Relaxed structures from a DFT study of these cases:
- B in place of one Co atom in the top plane of the ferromagnetic Co(0001) surface
- B in place of one Co atom 1.9 Å below the ferromagnetic Co(0001) surface
- B in place of one Co atom 4.0 Å below the ferromagnetic Co(0001) surface

They can include metastable forms, forms that only their symmetry keeps from distorting, and reference structures, such as a clean host or a free molecule. Many lattices were held, and may come from another functional. Learned potentials proposed many of the starting structures, and made any amorphous part.

A slab (1 B and 53 Co atoms, net moment 82.7 μB), relaxed in rev-vdW-DF2 with the first 18 atoms held:
54
Lattice="7.4199 0 0 -3.7099 6.4258 0 0 0 23.5" pbc="T T F"
Co 0 1.428 5.5
Co 2.473 1.428 5.5
Co 4.947 1.428 5.5
Co -1.237 3.57 5.5
Co 1.237 3.57 5.5
Co 3.71 3.57 5.5
Co -2.473 5.712 5.5
Co 0 5.712 5.5
Co 2.473 5.712 5.5
Co 1.237 0.714 7.497
Co 3.71 0.714 7.497
Co 6.183 0.714 7.497
Co 0 2.856 7.497
Co 2.473 2.856 7.497
Co 4.947 2.856 7.497
Co -1.237 4.998 7.497
Co 1.237 4.998 7.497
Co 3.71 4.998 7.497
Co -0.001 1.428 9.517
Co 2.473 1.425 9.512
Co 4.947 1.428 9.516
Co -1.237 3.57 9.513
Co 1.234 3.572 9.512
Co 3.713 3.572 9.512
Co -2.473 5.712 9.513
Co 0 5.712 9.513
Co 2.473 5.713 9.517
Co 1.231 0.715 11.498
Co 3.715 0.715 11.497
Co 6.183 0.714 11.506
Co -0.002 2.852 11.496
Co 2.473 2.857 11.473
Co 4.949 2.852 11.496
Co -1.237 4.999 11.481
Co 1.239 5.003 11.497
Co 3.708 5.004 11.498
Co 0.001 1.429 13.537
Co 2.473 1.438 13.485
Co 4.944 1.429 13.537
Co -1.237 3.582 13.49
Co 1.244 3.566 13.484
Co 3.702 3.566 13.484
Co -2.461 5.706 13.499
Co -0.011 5.706 13.495
Co 2.474 5.711 13.538
B -1.231 4.989 15.095
Co 1.262 0.672 15.439
Co 3.681 0.669 15.438
Co -0.03 2.91 15.437
Co 2.473 2.859 15.425
Co 4.975 2.908 15.437
Co 1.178 5 15.438
Co 3.766 5 15.439
Co 6.183 0.713 15.483

A slab (1 B and 53 Co atoms, net moment 83.3 μB), relaxed in rev-vdW-DF2 with the first 18 atoms held:
54
Lattice="7.4199 0 0 -3.7099 6.4258 0 0 0 23.5" pbc="T T F"
Co 0 1.428 5.5
Co 2.473 1.428 5.5
Co 4.947 1.428 5.5
Co -1.237 3.57 5.5
Co 1.237 3.57 5.5
Co 3.71 3.57 5.5
Co -2.473 5.712 5.5
Co 0 5.712 5.5
Co 2.473 5.712 5.5
Co 1.237 0.714 7.497
Co 3.71 0.714 7.497
Co 6.183 0.714 7.497
Co 0 2.856 7.497
Co 2.473 2.856 7.497
Co 4.947 2.856 7.497
Co -1.237 4.998 7.497
Co 1.237 4.998 7.497
Co 3.71 4.998 7.497
Co 0 1.428 9.5
Co 2.466 1.421 9.52
Co 4.954 1.421 9.52
Co -1.227 3.567 9.52
Co 1.227 3.567 9.52
Co 3.71 3.57 9.497
Co -2.471 5.721 9.519
Co 0 5.712 9.506
Co 2.471 5.721 9.519
Co 1.208 0.731 11.53
Co 3.71 0.712 11.478
Co 6.212 0.73 11.53
Co 0 2.823 11.53
Co 2.48 2.86 11.469
Co 4.94 2.86 11.469
Co -1.235 4.999 11.478
Co 1.235 4.999 11.478
Co 3.71 4.99 11.468
B 0.001 1.423 13.452
Co 2.463 1.438 13.477
Co 4.957 1.438 13.476
Co -1.24 3.558 13.476
Co 1.24 3.557 13.476
Co 3.71 3.57 13.498
Co -2.486 5.717 13.477
Co 0 5.712 13.486
Co 2.486 5.716 13.476
Co 1.201 0.735 15.335
Co 6.219 0.735 15.334
Co 0 2.815 15.334
Co 3.71 0.713 15.427
Co 2.478 2.859 15.429
Co 4.942 2.859 15.429
Co -1.235 5 15.427
Co 1.235 5 15.427
Co 3.71 4.994 15.429

A slab (1 B and 53 Co atoms, net moment 83.3 μB), relaxed in rev-vdW-DF2 with the first 18 atoms held:
54
Lattice="7.4199 0 0 -3.7099 6.4258 0 0 0 23.5" pbc="T T F"
Co 0 1.428 5.5
Co 2.473 1.428 5.5
Co 4.947 1.428 5.5
Co -1.237 3.57 5.5
Co 1.237 3.57 5.5
Co 3.71 3.57 5.5
Co -2.473 5.712 5.5
Co 0 5.712 5.5
Co 2.473 5.712 5.5
Co 1.237 0.714 7.497
Co 3.71 0.714 7.497
Co 6.183 0.714 7.497
Co 0 2.856 7.497
Co 2.473 2.856 7.497
Co 4.947 2.856 7.497
Co -1.237 4.998 7.497
Co 1.237 4.998 7.497
Co 3.71 4.998 7.497
Co 0 1.429 9.504
Co 2.473 1.434 9.49
Co 4.946 1.429 9.504
Co -1.237 3.601 9.534
Co 1.242 3.567 9.489
Co 3.704 3.567 9.49
Co -2.446 5.696 9.536
Co -0.027 5.696 9.535
Co 2.473 5.711 9.504
B -1.225 4.982 11.429
Co 1.254 0.698 11.464
Co 3.692 0.698 11.464
Co 6.183 0.715 11.461
Co -0.006 2.881 11.464
Co 2.473 2.856 11.459
Co 4.951 2.88 11.464
Co 1.212 4.99 11.464
Co 3.733 4.991 11.464
Co -1.237 3.598 13.423
Co -2.45 5.698 13.423
Co -0.024 5.698 13.423
Co -0.002 1.427 13.462
Co 2.473 1.437 13.482
Co 4.948 1.427 13.462
Co 1.244 3.565 13.483
Co 3.702 3.566 13.482
Co 2.473 5.714 13.462
Co 1.234 0.705 15.391
Co 3.712 0.705 15.391
Co 6.183 0.714 15.404
Co -0.009 2.858 15.391
Co 2.473 2.856 15.429
Co 4.955 2.858 15.391
Co -1.237 4.998 15.401
Co 1.23 5.004 15.391
Co 3.716 5.004 15.391
